Relaxed structures: P21/c Co2Al9(001) on P4/nmm PrSF(001)

2 cells of Co2Al9(001) on 5 of PrSF(001), with [1-10] along [120]; the film is strained by +2.5% and +1.0% in the plane and −0.7% along its normal. The learned potential PET-MAD placed the film on the substrate, for up to three pairs of terminations. DFT then relaxed up to 6 Å on each side of the interface, with the rest of the substrate held and the rest of the film rigid, and the same atoms of each slab alone.

The interface (54 Al, 12 Co, 30 F, 30 Pr and 30 S atoms), relaxed in r2SCAN+rVV10:
156
Lattice="3.9719 7.9439 0 -7.9439 3.9719 0 0 0 44.8" pbc="T T F"
S -5.953 3.972 6.511
S -1.981 3.972 6.511
S -5.953 7.944 6.511
S -1.981 7.944 6.511
S 1.99 7.944 6.511
Pr 0.005 1.981 7.441
Pr -3.967 5.952 7.441
Pr 0.005 5.952 7.441
Pr -3.967 9.924 7.441
Pr 0.005 9.924 7.441
F -1.983 1.982 9.084
F -3.966 3.967 9.086
F 0.006 3.968 9.086
F -5.955 5.954 9.084
F -1.983 5.954 9.084
F 1.989 5.954 9.084
F -3.966 7.939 9.086
F 0.006 7.939 9.086
F -1.983 9.926 9.084
F -3.966 11.911 9.086
Pr -5.957 3.97 10.711
Pr -1.985 3.97 10.711
Pr -5.957 7.942 10.711
Pr -1.985 7.942 10.711
Pr 1.987 7.942 10.711
S -3.972 1.986 11.58
S 0 1.986 11.58
S -3.972 5.958 11.58
S 0 5.958 11.58
S -3.972 9.93 11.58
S -5.958 3.972 13.653
S -1.986 3.972 13.653
S 1.986 3.972 13.653
S -1.986 7.944 13.653
S 1.986 7.944 13.653
Pr -3.972 1.986 14.499
Pr 0 1.986 14.499
Pr -3.972 5.958 14.499
Pr 0 5.958 14.499
Pr -3.972 9.93 14.499
F 0 0 16.081
F -1.986 1.986 16.081
F -3.972 3.972 16.081
F 0 3.972 16.081
F -5.958 5.958 16.081
F -1.986 5.958 16.081
F 1.986 5.958 16.081
F -3.972 7.944 16.081
F 0 7.944 16.081
F -1.986 9.93 16.081
Pr -5.958 3.972 17.663
Pr -1.986 3.972 17.663
Pr 1.986 3.972 17.663
Pr -1.986 7.944 17.663
Pr 1.986 7.944 17.663
S -3.972 1.986 18.509
S 0 1.986 18.509
S -3.972 5.958 18.509
S 0 5.958 18.509
S -3.972 9.93 18.509
S -5.958 3.972 20.582
S -1.986 3.972 20.582
S 1.986 3.972 20.582
S -1.986 7.944 20.582
S 1.986 7.944 20.582
Pr -0.015 1.979 21.412
Pr -3.975 5.959 21.372
Pr 0.019 5.956 21.404
Pr -3.97 9.944 21.416
Pr -0.004 9.917 21.406
F 0.007 3.971 23.014
F -2.016 5.931 23.027
F -3.932 7.905 23.045
F -0.023 0.045 23.083
F -2.068 1.95 23.064
F -4.023 4.009 23.05
F -5.917 5.981 23.051
F 2.05 5.977 23.082
F 0.036 7.878 23.096
F -1.979 9.934 23.057
Pr -2.03 3.974 24.515
Pr -5.969 4.014 24.593
Pr -5.913 7.932 24.557
Pr -1.961 7.899 24.555
Pr 1.972 7.933 24.774
S -0.046 2.11 25.434
S 0.017 5.79 25.504
S -3.858 9.901 25.504
S -0.118 9.963 25.557
S -3.931 5.973 25.827
Co -0.035 3.932 26.961
Co -2.017 9.903 27.003
Al -0.311 1.561 27.697
Al -2.229 4.19 27.83
Al 0.307 6.306 27.827
Al -2.125 7.642 27.81
Al 0.24 9.407 27.845
Al -4.317 10.294 27.759
Al -5.816 4.237 27.948
Al -5.818 7.549 27.93
Co -3.984 5.94 28.322
Co 1.987 7.916 28.441
Al 0.018 3.929 29.474
Al -1.991 9.9 29.48
Al -3.924 7.913 29.739
Al -1.966 1.914 29.799
Al -3.874 3.88 29.812
Al -1.987 5.962 29.829
Al -7.937 3.972 29.896
Al 2.115 5.865 29.876
Al -5.777 5.881 30.157
Al 0.2 7.823 30.194
Co -1.801 3.872 31.154
Co -3.78 9.813 31.232
Al -0.104 2.155 31.722
Al -2.085 8.102 31.705
Al -5.987 3.471 31.763
Al -0.025 5.461 31.757
Al -3.445 2.236 32.036
Al -3.404 5.634 32.037
Al 2.56 7.618 32.077
Al -5.398 8.187 32.059
Co -5.754 5.831 32.612
Co 0.204 7.817 32.612
Al -1.797 3.82 33.641
Al -3.783 9.778 33.641
Al -7.419 4.577 33.934
Al -1.461 6.563 33.934
Al 0.908 3.328 33.977
Al -4.671 4.062 33.982
Al 1.287 6.048 33.982
Al -1.078 9.286 33.977
Al -4.31 6.834 34.398
Al 1.648 8.82 34.398
Co -0.348 4.817 35.342
Co -2.334 10.775 35.342
Al -0.688 2.454 35.949
Al -2.674 8.412 35.949
Al -2.708 5.041 35.961
Al 3.25 7.027 35.961
Al -6.073 5.157 36.143
Al -0.115 7.143 36.143
Al -3.985 2.582 36.157
Al 1.973 4.568 36.157
Co -4.34 6.773 36.912
Co 1.618 8.759 36.912
Al -0.354 4.775 37.759
Al -2.34 10.733 37.759
Al -0.255 0.848 38.108
Al -2.241 6.806 38.108
Al -2.291 2.889 38.192
Al -4.251 4.703 38.171
Al 1.707 6.689 38.171
Al -6.382 6.786 38.239
Al -4.277 8.847 38.192
Al -0.424 8.772 38.239

The strained slab of P21/c Co2Al9(001) alone (54 Al and 12 Co atoms), relaxed in r2SCAN+rVV10:
66
Lattice="3.9719 7.9439 0 -7.9439 3.9719 0 0 0 25.6" pbc="T T F"
Co -0.107 3.948 7.26
Co -2.093 9.906 7.26
Al -1.021 1.86 7.405
Al -2.21 4.836 7.367
Al -3.008 7.818 7.405
Al -4.196 10.794 7.367
Al -5.239 4.078 7.608
Al 0.719 6.064 7.608
Al -5.991 6.99 7.658
Al -0.033 8.975 7.658
Co -4.016 5.937 8.448
Co 1.942 7.923 8.448
Al -0.053 3.92 9.523
Al -2.039 9.878 9.523
Al -3.794 3.942 9.946
Al -7.923 3.97 9.86
Al 2.164 5.928 9.946
Al -1.966 5.956 9.86
Al -1.974 1.784 9.993
Al -3.96 7.742 9.993
Al -5.804 5.742 10.214
Al 0.154 7.728 10.214
Co -1.808 3.827 11.277
Co -3.794 9.785 11.277
Al -0.06 2.17 11.772
Al -5.992 3.457 11.803
Al -0.035 5.443 11.803
Al -2.046 8.127 11.772
Al -3.495 2.245 12.123
Al -3.387 5.63 12.115
Al 2.571 7.616 12.115
Al -5.481 8.203 12.123
Co -5.754 5.814 12.682
Co 0.204 7.8 12.682
Al -1.796 3.803 13.711
Al -3.782 9.761 13.711
Al 0.909 3.311 14.047
Al -7.418 4.56 14.005
Al -1.46 6.546 14.005
Al -1.077 9.269 14.047
Al -4.67 4.045 14.053
Al 1.288 6.031 14.053
Al -4.309 6.816 14.468
Al 1.649 8.803 14.468
Co -0.348 4.8 15.412
Co -2.334 10.758 15.412
Al -0.687 2.437 16.02
Al -2.707 5.024 16.032
Al 3.251 7.01 16.032
Al -2.673 8.395 16.02
Al -3.984 2.565 16.228
Al 1.974 4.551 16.228
Al -6.073 5.14 16.213
Al -0.115 7.126 16.213
Co -4.34 6.756 16.983
Co 1.618 8.742 16.983
Al -0.353 4.758 17.829
Al -2.339 10.716 17.829
Al -0.254 0.831 18.179
Al -4.251 4.686 18.241
Al 1.707 6.672 18.241
Al -2.24 6.789 18.179
Al -2.29 2.872 18.263
Al -6.381 6.769 18.309
Al -4.276 8.83 18.263
Al -0.423 8.755 18.309

The interface (54 Al, 12 Co, 30 F, 30 Pr and 30 S atoms), relaxed in r2SCAN+rVV10:
156
Lattice="3.9719 7.9439 0 -7.9439 3.9719 0 0 0 46.08" pbc="T T F"
S -5.953 3.972 6.826
S -1.981 3.972 6.826
S -5.953 7.944 6.826
S -1.981 7.944 6.826
S 1.99 7.944 6.826
Pr 0.005 1.981 7.756
Pr -3.967 5.952 7.756
Pr 0.005 5.952 7.756
Pr -3.967 9.924 7.756
Pr 0.005 9.924 7.756
F -1.983 1.982 9.398
F -3.966 3.967 9.4
F 0.006 3.968 9.4
F -5.955 5.954 9.398
F -1.983 5.954 9.398
F 1.989 5.954 9.398
F -3.966 7.939 9.4
F 0.006 7.939 9.4
F -1.983 9.926 9.398
F -3.966 11.911 9.4
Pr -5.957 3.97 11.026
Pr -1.985 3.97 11.026
Pr -5.957 7.942 11.026
Pr -1.985 7.942 11.026
Pr 1.987 7.942 11.026
S -3.972 1.986 11.895
S 0 1.986 11.895
S -3.972 5.958 11.895
S 0 5.958 11.895
S -3.972 9.93 11.895
S -5.958 3.972 13.968
S -1.986 3.972 13.968
S 1.986 3.972 13.968
S -1.986 7.944 13.968
S 1.986 7.944 13.968
Pr -3.972 1.986 14.814
Pr 0 1.986 14.814
Pr -3.972 5.958 14.814
Pr 0 5.958 14.814
Pr -3.972 9.93 14.814
F 0 0 16.395
F -1.986 1.986 16.395
F -3.972 3.972 16.395
F 0 3.972 16.395
F -5.958 5.958 16.395
F -1.986 5.958 16.395
F 1.986 5.958 16.395
F -3.972 7.944 16.395
F 0 7.944 16.395
F -1.986 9.93 16.395
Pr -5.958 3.972 17.977
Pr -1.986 3.972 17.977
Pr 1.986 3.972 17.977
Pr -1.986 7.944 17.977
Pr 1.986 7.944 17.977
S -3.972 1.986 18.823
S 0 1.986 18.823
S -3.972 5.958 18.823
S 0 5.958 18.823
S -3.972 9.93 18.823
S -5.958 3.972 20.896
S -1.986 3.972 20.896
S 1.986 3.972 20.896
S -1.986 7.944 20.896
S 1.986 7.944 20.896
Pr -0.002 1.992 21.719
Pr -3.973 5.961 21.71
Pr 0.008 5.956 21.714
Pr -3.966 9.938 21.72
Pr 0 9.929 21.716
F -3.967 7.945 23.349
F -0.017 0.03 23.381
F -1.996 1.98 23.383
F -3.966 3.982 23.364
F 0 3.982 23.363
F -5.959 5.969 23.366
F -1.978 5.951 23.36
F 1.999 5.984 23.382
F 0.034 7.931 23.382
F -1.971 9.945 23.351
Pr -5.942 4.005 24.91
Pr -2.006 4 24.899
Pr -1.982 7.929 24.886
Pr -5.92 7.951 24.905
Pr 1.992 7.951 24.939
S -0.013 2.044 25.816
S 0.02 5.925 25.85
S -0.017 9.935 25.813
S -3.919 9.95 25.778
S -3.968 5.974 25.903
Al -0.037 1.944 28.131
Al -3.96 2.03 28.148
Al -3.984 9.954 28.112
Al -0.022 5.962 28.215
Al -1.951 7.883 28.201
Al -6.039 4.012 28.33
Al -5.891 8.046 28.316
Al -2.072 3.964 28.377
Al -3.991 5.925 28.499
Al 2.023 7.878 28.707
Co 0 3.922 29.594
Co -1.986 9.878 29.574
Al -6.325 6.115 30.225
Al -3.769 8.24 30.209
Al -0.319 8.155 30.237
Al -1.734 2.248 30.288
Al -4.246 3.577 30.418
Al -1.619 5.639 30.458
Al 1.7 5.569 30.485
Al -3.65 11.513 30.468
Co -4 5.917 31.072
Co 1.957 7.913 31.116
Al -2.039 9.894 32.032
Al -0.062 3.938 32.053
Al -5.259 7.527 32.432
Al -0.528 1.211 32.474
Al -5.777 4.819 32.493
Al 0.165 6.815 32.507
Al -2.557 7.18 32.463
Al 0.714 9.532 32.465
Al -3.026 4.468 32.793
Al 2.918 6.455 32.823
Co 0.907 2.491 33.847
Co -1.079 8.449 33.847
Al -1.484 2.823 34.377
Al -4.847 2.879 34.369
Al 1.111 4.865 34.369
Al -3.47 8.781 34.377
Al -7.366 4.2 34.746
Al -4.706 6.244 34.703
Al -1.409 6.186 34.746
Al 1.252 8.23 34.703
Co -3.107 4.468 35.248
Co 2.851 6.454 35.248
Al 0.924 2.458 36.272
Al -1.062 8.416 36.272
Al -3.193 2.467 36.554
Al -5.259 4.294 36.617
Al -1.122 4.265 36.598
Al 0.699 6.28 36.617
Al -5.179 8.425 36.554
Al -3.108 10.223 36.598
Al -3.192 6.227 36.962
Al 2.766 8.213 36.962
Co 0.752 4.235 38.058
Co -1.234 10.193 38.058
Al -0.331 2.261 38.805
Al -5.318 6.911 38.8
Al -2.317 8.219 38.805
Al 0.64 8.897 38.8
Al -3.996 4.033 39.034
Al 1.962 6.019 39.034
Al -1.068 5.339 39.097
Al -3.054 11.297 39.097
Co -3.189 6.152 39.23
Co 2.769 8.138 39.23

The strained slab of P21/c Co2Al9(001) alone (54 Al and 12 Co atoms), relaxed in r2SCAN+rVV10:
66
Lattice="3.9719 7.9439 0 -7.9439 3.9719 0 0 0 25.6" pbc="T T F"
Al -0.005 1.869 7.257
Al -3.834 2.047 7.324
Al -2.067 3.968 7.296
Al -1.991 7.827 7.257
Al -5.82 8.005 7.324
Al -4.053 9.926 7.296
Al -5.986 4.084 7.393
Al -0.028 6.07 7.393
Al -3.947 5.929 7.765
Al 2.011 7.915 7.765
Co 0.017 3.945 8.546
Co -1.969 9.903 8.546
Al -1.744 2.325 9.379
Al -6.326 6.175 9.366
Al -0.368 8.161 9.367
Al -3.73 8.283 9.378
Al -4.214 3.581 9.546
Al 1.744 5.566 9.546
Al -1.622 5.624 9.558
Al -3.608 11.582 9.558
Co -3.991 5.947 10.181
Co 1.967 7.933 10.181
Al -0.033 3.963 11.089
Al -2.019 9.921 11.089
Al -5.232 7.569 11.537
Al 0.726 9.555 11.537
Al -0.533 1.253 11.555
Al -5.766 4.838 11.583
Al 0.192 6.824 11.583
Al -2.519 7.211 11.555
Al -3.007 4.511 11.886
Al 2.951 6.497 11.886
Co 0.936 2.53 12.925
Co -1.05 8.488 12.925
Al -4.818 2.918 13.447
Al 1.14 4.904 13.447
Al -1.455 2.862 13.455
Al -3.441 8.82 13.455
Al -7.337 4.239 13.824
Al -1.379 6.225 13.824
Al -4.676 6.283 13.781
Al 1.282 8.269 13.781
Co -3.078 4.507 14.325
Co 2.88 6.493 14.325
Al 0.954 2.498 15.35
Al -1.032 8.455 15.35
Al -3.164 2.507 15.632
Al -5.149 8.464 15.632
Al -5.229 4.333 15.695
Al -1.093 4.304 15.676
Al 0.728 6.319 15.695
Al -3.079 10.262 15.676
Al -3.162 6.266 16.04
Al 2.796 8.252 16.04
Co 0.782 4.274 17.136
Co -1.204 10.232 17.136
Al -0.302 2.3 17.883
Al -5.288 6.95 17.878
Al -2.288 8.258 17.883
Al 0.669 8.936 17.878
Al -3.966 4.073 18.112
Al 1.992 6.059 18.112
Al -1.039 5.378 18.175
Al -3.025 11.336 18.175
Co -3.16 6.191 18.308
Co 2.798 8.177 18.308
